Relaxed structures: amorphous Sn64Si16Ga10In10 oxide

A learned potential made each cell by melting and quenching, and DFT then relaxed it at 0 K.

A cell of the glass, with its volume free (Ga3In3O65Si6Sn22), relaxed in r2SCAN+rVV10:
99
Lattice="10.7456 0 0 0 10.7456 0 0 0 10.7456" pbc="T T T"
O 1.051 1.333 0.034
Sn 2.658 6.095 0.129
O 2.696 4.088 0.246
O 0.685 6.72 0.201
Sn 5.491 9.596 0.218
O 6.764 3.856 0.26
Sn 6.347 5.74 0.306
O 10.25 3.635 0.389
O 1.371 9.289 0.648
O 8.644 5.803 0.813
O 9.242 0.422 0.937
O 7.342 9.327 0.86
O 4.494 5.977 0.987
O 9.651 7.987 1.187
Sn 2.303 0.254 1.3
Sn 10.409 2.033 1.476
O 4.545 8.564 1.642
O 3.486 1.728 1.801
Sn 7.328 0.868 1.917
O 5.462 10.737 2.012
O 2.476 6.813 2.149
Sn 2.914 3.491 2.167
Sn 0.851 7.99 2.169
O 6.626 6.314 2.308
O 8.718 2.386 2.504
O 1.025 3.787 2.71
Sn 8.606 6.548 2.739
O 0.795 1.06 2.765
Sn 4.566 6.852 2.785
O 2.856 9.892 2.865
Si 4.494 9.856 3.028
O 4.245 4.607 3.058
O 10.632 6.465 3.195
O 6.31 2.162 3.402
O 0.066 9.258 3.405
O 7.771 10.59 3.634
O 8.929 4.892 3.945
O 5.145 8.658 3.929
Sn 7.732 3.352 4.031
Ga 9.164 9.459 4.108
O 8.13 7.866 4.183
O 4.551 0.264 4.348
Sn 0.401 4.804 4.358
Ga 0.491 1.071 4.63
O 4.876 6.405 4.729
O 3.495 2.663 4.781
O 2.284 5.449 4.949
In 6.504 0.768 5.132
Sn 4.226 4.506 5.063
O 10.732 2.892 5.153
Si 3.507 1.124 5.315
O 2.018 0.567 5.447
O 6.383 4.399 5.394
In 6.342 7.844 5.379
O 9.906 10.624 5.417
O 8.024 2.198 5.626
O 0.248 5.585 6.373
O 6.714 9.76 6.387
O 9.21 8.199 6.612
O 4.415 0.953 6.674
In 9.532 2.839 6.927
Si 6.902 4.942 6.889
O 8.541 5.051 6.917
Sn 2.174 6.146 6.945
O 3.715 4.656 6.994
O 6.397 6.541 7.11
O 3.636 7.567 7.073
Sn 9.842 9.918 7.344
Sn 9.762 6.606 7.636
O 10.359 1.035 7.682
O 6.756 1.204 7.879
O 0.891 7.611 7.906
Si 6.751 10.361 7.925
O 6.379 3.945 7.981
O 2.546 2.202 8.291
O 2.112 10.458 8.385
O 0.302 3.303 8.513
Sn 4.865 7.117 8.524
Sn 3.892 0.675 8.599
O 8.143 9.893 8.615
O 5.419 9.795 8.739
Ga 0.967 1.453 8.879
Sn 3.498 3.861 8.908
O 2.172 5.419 8.882
O 8.68 2.958 9.017
O 10.565 9.749 9.287
O 4.729 2.343 9.437
O 4.805 5.35 9.418
O 9.866 5.421 9.373
Sn 1.628 8.828 9.4
Sn 6.732 2.586 9.457
O 9.138 7.607 9.509
Si 9.955 3.793 9.592
O 3.266 7.765 9.845
O 6.162 7.547 9.993
O 3.729 10.562 10.503
Sn 8.987 9.494 10.556
O 6.745 0.993 10.722
Si 9.776 6.627 10.681

A cell of the glass, with its volume free (Ga4In4O66Si5Sn22), relaxed in r2SCAN+rVV10:
101
Lattice="10.9487 0 0 0 10.9487 0 0 0 10.9487" pbc="T T T"
O 9.459 7.631 0.038
O 10.048 10.45 0.035
O 6.786 9.568 0.079
O 9.117 2.681 0.285
In 6.54 0.722 0.365
O 2.544 3.644 0.374
Si 10.523 6.463 0.519
O 0.841 1.695 0.782
O 9.983 5.03 0.925
O 1.438 9.118 0.945
O 5.069 2.077 1.017
O 3.047 6.659 1.119
Sn 1.851 0.102 1.26
Sn 9.952 1.216 1.284
Sn 5.624 8.415 1.318
Sn 10.117 8.999 1.511
O 8.146 0.491 1.726
Sn 8.433 4.004 1.677
O 4.981 4.721 1.772
O 0.166 7.206 1.882
In 2.877 4.828 2.064
O 5.694 10.531 2.301
Sn 2.184 7.907 2.433
O 6.463 7.167 2.502
O 10.92 10.706 2.461
O 7.118 2.689 2.746
O 4.037 8.588 2.741
O 9.738 2.66 2.796
O 8.698 8.802 2.785
O 2.674 0.12 3.081
Ga 6.966 0.736 3.16
Sn 5.34 3.399 3.249
O 8.172 5.204 3.238
Ga 8.053 7.214 3.433
O 2.139 6.193 3.504
Ga 4.311 10.238 3.513
O 3.354 3.563 3.654
O 1.268 8.692 4.066
O 5.171 1.578 4.184
O 0.881 2.143 4.204
Si 10.206 2.324 4.314
In 0.956 10.774 4.381
O 9.871 6.885 4.545
O 7.318 10.842 4.677
O 9.815 0.782 4.767
Sn 0.881 6.835 4.959
O 6.172 4.009 5.196
Sn 7.999 4.84 5.239
O 7.452 6.838 5.242
Sn 2.252 3.262 5.309
O 9.492 3.364 5.331
O 4.496 10.356 5.339
O 0.923 4.819 5.379
Si 4.595 0.99 5.627
Si 8.622 10.896 5.594
O 3.07 1.52 5.942
O 9.187 9.458 5.961
O 2.566 7.348 6.221
Sn 9.032 7.541 6.403
O 0.956 10.516 6.411
O 3.596 4.177 6.555
O 0.827 2.612 6.743
O 9.2 5.453 6.741
O 0.108 7.512 6.773
O 8.273 0.857 6.881
O 5.504 1.556 6.891
Sn 10.758 4.318 7.025
Sn 5.524 3.795 7.281
Sn 1.493 8.812 7.44
Sn 3.354 6.031 7.557
O 7.488 3.668 7.698
O 5.325 5.772 7.719
Sn 1.484 1.055 7.786
O 1.425 5.191 7.968
Sn 6.842 0.392 8.124
O 2.79 10.462 8.067
O 8.187 7.265 8.167
O 5.952 9.469 8.342
O 2.901 7.968 8.693
O 10.721 0.786 8.791
O 8.571 9.981 8.907
O 2.328 2.482 9.009
O 10.336 3.859 8.987
O 0.257 9.157 8.983
O 5.074 3.456 9.308
Si 10.133 10.314 9.315
Sn 4.161 9.888 9.375
O 5.191 0.685 9.484
Sn 8.385 3.348 9.459
Sn 7.409 8.34 9.531
O 7.598 1.504 9.596
O 3.361 5.571 9.635
Sn 1.461 4.292 9.755
Sn 3.872 2.201 10.372
Ga 2.688 7.212 10.383
In 5.425 5.184 10.548
O 0.87 6.196 10.466
O 6.153 7.119 10.58
O 3.103 0.321 10.719
O 7.391 4.454 10.865
O 4.036 8.689 10.92

A cell of the glass, with its volume free (Ga3In3O65Si6Sn22), relaxed in r2SCAN+rVV10:
99
Lattice="10.8304 0 0 0 10.8304 0 0 0 10.8304" pbc="T T T"
Sn 6.598 4.652 0.238
In 1.66 10.238 0.232
Sn 4.191 2.239 0.426
Si 3.181 4.892 0.37
O 9.796 6.415 0.415
O 8.298 9.061 0.448
O 5.913 3.01 0.99
Sn 0.771 7.222 0.981
Ga 8.168 7.165 0.972
O 4.517 5.61 1.083
Sn 9.859 4.5 1.21
O 10.17 2.401 1.349
O 7.568 0.414 1.376
O 5.256 8.496 1.368
O 2.811 3.828 1.643
O 7.718 5.324 1.849
O 10.796 8.957 1.839
O 4.535 1.038 2.026
O 2.391 8.05 2.003
O 0.646 5.491 2.135
O 2.02 10.826 2.196
Sn 4.204 7.175 2.323
Sn 8.885 9.752 2.403
O 8.464 7.781 2.708
Sn 6.334 0.948 3.007
O 10.154 0.123 3.304
O 7.845 2.23 3.294
O 9.542 4.133 3.26
Sn 2.001 4.579 3.348
Sn 9.934 2.092 3.378
Sn 1.327 9.386 3.403
O 1.125 2.649 3.538
O 7.07 9.924 3.472
In 3.05 1.276 3.606
O 5.614 4.14 3.566
Sn 7.564 4.355 3.7
O 5.676 7.122 3.727
O 3.278 6.086 3.776
O 0.661 7.792 4.327
Sn 7.406 8.016 4.392
O 5.078 1.375 4.549
O 3.088 3.222 4.766
O 3.452 8.742 4.783
O 1.866 10.804 4.873
O 8.045 6.044 4.98
O 8.972 9.078 5.088
O 1.065 5.002 5.161
Sn 5.115 3.324 5.314
Sn 4.371 7.023 5.306
O 10.264 2.367 5.406
Ga 1.19 3.108 5.493
O 7.257 3.537 5.579
O 8.225 0.711 5.808
O 6.17 8.204 5.964
O 5.045 5.255 6.103
Sn 0.675 6.875 6.062
Ga 2.597 9.65 6.175
Si 8.94 10.174 6.298
Sn 8.596 2.477 6.61
Si 8.583 5.842 6.572
O 9.685 6.997 6.772
O 9.472 4.455 6.946
O 10.425 10.464 6.913
O 1.564 8.379 7.065
O 4.851 2.725 7.182
O 3.878 7.187 7.203
O 1.464 2.767 7.323
Si 6.393 9.104 7.325
O 5.246 10.251 7.318
O 7.921 9.573 7.442
O 2.578 0.078 7.629
O 7.394 5.884 7.605
O 1.222 5.835 7.835
Sn 0.72 0.87 7.929
Sn 5.455 6.006 7.968
O 9.98 2.261 8.21
O 7.391 2.41 8.156
Sn 0.247 4.182 8.264
Si 5.875 2.791 8.411
O 6.144 7.983 8.469
In 2.417 7.401 8.846
Sn 4.254 0.026 8.913
O 5.877 4.295 9.124
O 5.27 1.7 9.482
O 4.297 6.46 9.571
O 3.636 9.088 9.645
O 8.472 0.516 9.822
O 0.413 0.712 9.897
O 3.477 3.744 10.114
O 6.098 10.066 10.119
O 0.114 3.794 10.177
O 1.088 8.42 10.215
Sn 9.608 2.06 10.255
Sn 5.327 8.102 10.293
O 3.095 0.792 10.394
O 6.839 6.633 10.629
O 8.434 3.768 10.673
O 2.059 5.979 10.763
Si 7.537 10.453 10.754

A cell of the glass, with its volume free (Ga4In4O66Si5Sn22), relaxed in r2SCAN+rVV10:
101
Lattice="11.0758 0 0 0 11.0758 0 0 0 11.0758" pbc="T T T"
Sn 2.481 6.774 0.105
O 6.652 0.892 0.158
Sn 3.895 4.144 0.217
O 5.546 3.176 0.349
O 10.274 3.187 0.386
Sn 1.165 2.998 0.496
O 9.491 0.292 0.638
Sn 8.829 4.602 0.573
Sn 4.175 10.012 0.613
Sn 7.759 10.307 0.95
O 8.647 8.401 1.042
O 1.518 8.096 1.1
O 5.962 9.449 1.274
O 3.925 5.818 1.448
In 5.681 7.325 1.573
O 2.789 3.523 1.738
O 4.445 0.85 1.793
O 0.786 1.64 1.828
O 8.072 2.997 1.754
Sn 6.285 1.973 1.864
O 9.736 5.696 1.973
Sn 9.734 1.742 2.066
O 3.008 9.932 2.321
O 7.578 0.522 2.575
O 7.108 6.41 2.825
Sn 9.013 7.462 2.822
Sn 1.729 8.222 3.033
Si 3.693 0.172 3.111
Ga 2.895 4.796 3.157
O 1.686 6.211 3.245
O 10.906 8.665 3.263
O 4.826 7.752 3.448
O 10.582 0.441 3.484
O 10.28 3.022 3.541
O 8.384 9.231 3.609
O 5.882 2.523 3.735
In 10.979 4.99 3.836
O 2.692 1.009 4.009
O 4.888 10.618 4
Sn 0.899 1.884 4.066
O 1.677 3.759 4.113
O 4.561 4.772 4.078
O 9.675 6.473 4.399
In 6.985 10.752 4.428
Sn 5.924 6.373 4.523
Sn 10.09 9.952 4.675
O 2.571 8.652 4.794
Si 5.282 3.48 4.887
Ga 4.527 8.952 5.027
O 8.738 0.222 5.354
O 7.494 7.007 5.633
O 6.405 4.48 5.672
O 0.802 10.905 5.698
O 6.251 9.427 5.783
O 4.294 2.727 5.893
O 10.825 4.972 6.004
O 4.838 7.267 5.998
O 10.18 8.628 6.11
O 0.515 2.363 6.152
Ga 2.065 9.67 6.233
O 6.441 0.968 6.261
O 9.115 2.884 6.448
Sn 9.451 6.781 6.397
O 3.813 10.259 6.427
Si 10.549 3.571 6.746
Sn 4.547 1.014 6.87
Sn 8.287 1.228 7.004
Sn 6.501 7.996 7.083
Si 7.039 4.672 7.299
O 8.551 5.209 7.336
Sn 0.681 0.847 7.517
O 9.903 0.05 7.662
O 2.648 1.191 7.758
O 6.689 3.215 7.891
O 10.891 6.973 7.893
O 1.35 9.4 7.894
O 6.095 5.86 7.959
O 8.246 7.834 8.093
O 11.013 3.617 8.309
O 5.371 8.545 8.615
Si 0.54 8.248 8.67
O 5.003 1.408 8.879
O 8.227 1.275 9.02
In 0.134 5.389 9.246
O 0.456 0.936 9.543
Ga 3.238 1.177 9.513
Sn 5.299 6.85 9.531
O 1.566 7.251 9.481
O 10.488 8.954 9.646
Sn 6.705 2.357 9.747
Sn 9.762 11.013 9.7
O 3.823 5.566 9.867
Sn 8.636 7.847 10.073
O 8.07 9.829 10.053
O 7.682 4.051 10.18
O 2.725 2.754 10.302
O 9.576 6.088 10.351
O 3.024 10.694 10.352
O 6.803 6.876 10.829
O 1.381 4.995 10.97
O 4.163 8.011 11.071

A cell of the glass, with its volume free (Ga3In3O65Si6Sn22), relaxed in r2SCAN+rVV10:
99
Lattice="10.9285 0 0 0 10.9285 0 0 0 10.9285" pbc="T T T"
O 6.742 8.046 0.365
Sn 1.151 10.509 0.375
O 3.27 7.047 0.53
O 9.591 7.287 0.843
O 1.149 8.455 0.796
Si 3.849 5.521 0.854
O 6.207 3.282 0.963
O 0.399 3.974 0.976
O 8.907 1.992 1.072
Si 5.25 1.982 1.171
O 5.373 5.725 1.22
O 3.005 10.356 1.154
Ga 7.838 0.509 1.655
O 8.944 9.841 1.689
Sn 7.982 3.674 1.792
O 6.043 0.793 1.916
Sn 2.905 8.589 1.944
O 3.896 2.471 2.001
O 0.496 0.232 2.09
O 2.998 5.026 2.14
O 7.933 5.677 2.12
Sn 6.267 7.143 2.181
Si 0.284 4.077 2.584
Si 3.092 3.553 2.86
Sn 9.387 6.874 2.888
O 4.672 8.421 2.92
O 9.758 3.584 3.047
O 0.321 5.694 3.191
O 7.674 8.09 3.239
O 1.539 3.264 3.252
Sn 10.12 10.353 3.262
O 8.495 0.556 3.459
O 7.316 3.108 3.61
O 2.114 8.032 3.684
O 10.319 8.414 3.884
O 5.893 6.24 4.08
O 3.837 3.909 4.266
In 5.972 4.218 4.638
In 9.064 2.12 4.669
O 8.663 6.257 4.825
Sn 1.638 6.414 4.797
O 10.694 0.437 4.906
Sn 3.973 8.949 4.935
O 2.986 10.609 4.858
Sn 7.051 7.544 5.164
O 5.934 9.308 5.43
O 3.515 7.028 5.495
Ga 10.284 8.379 5.846
O 5.19 2.544 5.902
O 10.167 3.394 5.861
Sn 1.386 0.092 6.02
O 8.475 8.769 5.99
O 1.92 4.825 6.051
O 0.052 6.605 6.067
O 7.868 1.121 6.209
Sn 3.363 3.35 6.208
O 7.362 4.114 6.284
Sn 9.158 4.975 6.25
O 0.914 9.121 6.335
O 1.844 2.051 6.38
O 6.326 6.993 6.931
Sn 7.268 10.18 6.945
O 4.547 4.838 7.093
Sn 6.697 2.401 7.203
O 3.806 8.821 7.28
Sn 4.35 6.82 7.359
O 2.887 0.248 7.879
O 0.311 0.522 7.878
O 6.035 0.631 7.947
In 0.882 5.225 7.894
O 9.635 5.403 8.11
O 8.899 10.186 8.081
O 3.368 3.005 8.289
O 2.576 6.501 8.424
Sn 1.743 1.863 8.534
Si 3.216 9.732 8.502
O 6.461 9.206 8.601
Si 9.93 0.195 8.817
O 6.506 3.344 8.925
O 0.588 3.452 8.977
Sn 4.8 4.233 9.091
O 5.211 6.333 9.232
O 1.807 9.246 9.217
O 9.364 1.627 9.293
Ga 6.537 7.572 9.407
O 8.45 7.555 9.378
O 0.439 6.165 9.832
O 4.204 9.659 9.771
Sn 5.774 10.849 9.805
Sn 9.437 5.994 10.121
Sn 1.846 7.463 10.063
O 10.311 10.137 10.156
O 1.14 1.393 10.441
O 4.812 1.479 10.594
Sn 10.333 2.743 10.628
O 3.567 4.509 10.58
O 7.503 10.694 10.737
O 8.874 4.257 10.783
Sn 8.641 8.99 10.892

A cell of the glass, with its volume free (Ga4In4O66Si5Sn22), relaxed in r2SCAN+rVV10:
101
Lattice="10.9746 0 0 0 10.9746 0 0 0 10.9746" pbc="T T T"
Sn 5.578 7.546 0.095
O 2.083 2.522 0.168
O 8.709 7.817 0.189
O 5.629 2.265 0.332
Sn 2.433 7.107 0.41
Sn 0.683 3.95 0.462
Sn 5.737 0.241 0.586
O 4.576 4.477 0.775
O 1.931 5.316 1.021
O 5.847 9.283 1.13
O 3.834 0.635 1.399
Sn 3.742 2.687 1.474
O 4.14 7.051 1.514
O 0.912 0.243 1.568
O 6.615 6.686 1.585
O 8.896 5.662 1.655
Sn 2.476 10.023 1.779
O 1.476 8.176 1.855
Ga 8.308 7.473 2.036
O 10.584 3.689 2.052
O 6.512 0.387 2.489
Sn 5.171 5.434 2.481
Si 9.872 4.924 2.788
O 9.722 8.777 2.755
O 2.406 2.996 2.942
O 5.096 3.14 2.963
O 3.827 9.5 3.115
O 10.687 6.179 3.359
O 7.523 8.503 3.356
Sn 5.868 9.681 3.5
Ga 5.974 1.735 3.648
Sn 0.414 7.972 3.583
O 6.681 5.303 3.796
O 1.311 9.808 3.862
O 9.224 4.22 4.11
O 4.103 5.878 4.091
Si 8.807 9.443 4.12
O 9.607 0.01 4.197
Si 2.034 2.956 4.52
O 5.028 0.463 4.664
O 1.292 4.542 4.67
Ga 3.333 8.679 4.743
Sn 0.515 0.384 4.757
O 2.513 1.251 4.824
O 7.27 2.126 4.851
O 0.449 2.367 4.875
O 1.938 7.457 4.863
O 5.182 8.388 4.85
O 7.5 10.182 4.925
Sn 7.508 4.081 5.216
O 9.618 8.481 5.238
Sn 2.72 5.631 5.503
In 5.88 6.533 5.498
Si 3.733 0.495 5.645
O 3.163 3.531 5.738
In 10.549 4.213 5.823
O 7.908 5.924 5.914
O 3.143 10.031 5.967
In 8.388 0.741 6.058
O 5.782 4.339 6.232
O 10.748 0.143 6.605
O 8.815 3.212 6.617
O 10.595 6.285 6.581
O 4.072 6.687 6.597
Sn 8.884 7.366 6.83
O 6.891 7.902 7.009
O 4.049 1.222 7.071
Sn 4.587 3.151 7.25
O 1.98 5.692 7.466
O 6.689 10.456 7.55
O 10.938 3.844 7.971
O 1.898 8.979 7.97
Si 6.16 8.979 7.96
O 4.548 8.845 8.07
O 9.423 8.987 8.122
O 8.616 1.079 8.18
Sn 3.045 7.272 8.212
Sn 0.233 10.024 8.175
O 6.236 2.552 8.424
Sn 0.188 5.808 8.498
Sn 9.284 2.904 8.659
O 9.131 6.401 8.676
Ga 6.712 0.814 8.832
O 4.172 4.128 8.901
O 1.555 0.472 8.983
In 3.346 10.349 8.981
O 6.714 8.622 9.507
O 1.382 7.029 9.599
O 5.06 0.206 9.667
O 3.982 6.974 9.933
O 8.033 3.828 9.951
Sn 8.589 9.436 9.986
Sn 5.799 3.883 10.068
O 6.515 5.85 10.119
O 10.433 10.319 10.072
O 10.488 2.43 10.346
O 10.501 5.177 10.363
O 7.571 0.137 10.475
Sn 8.528 5.771 10.505
Sn 0.714 0.918 10.742
O 2.852 9.294 10.889
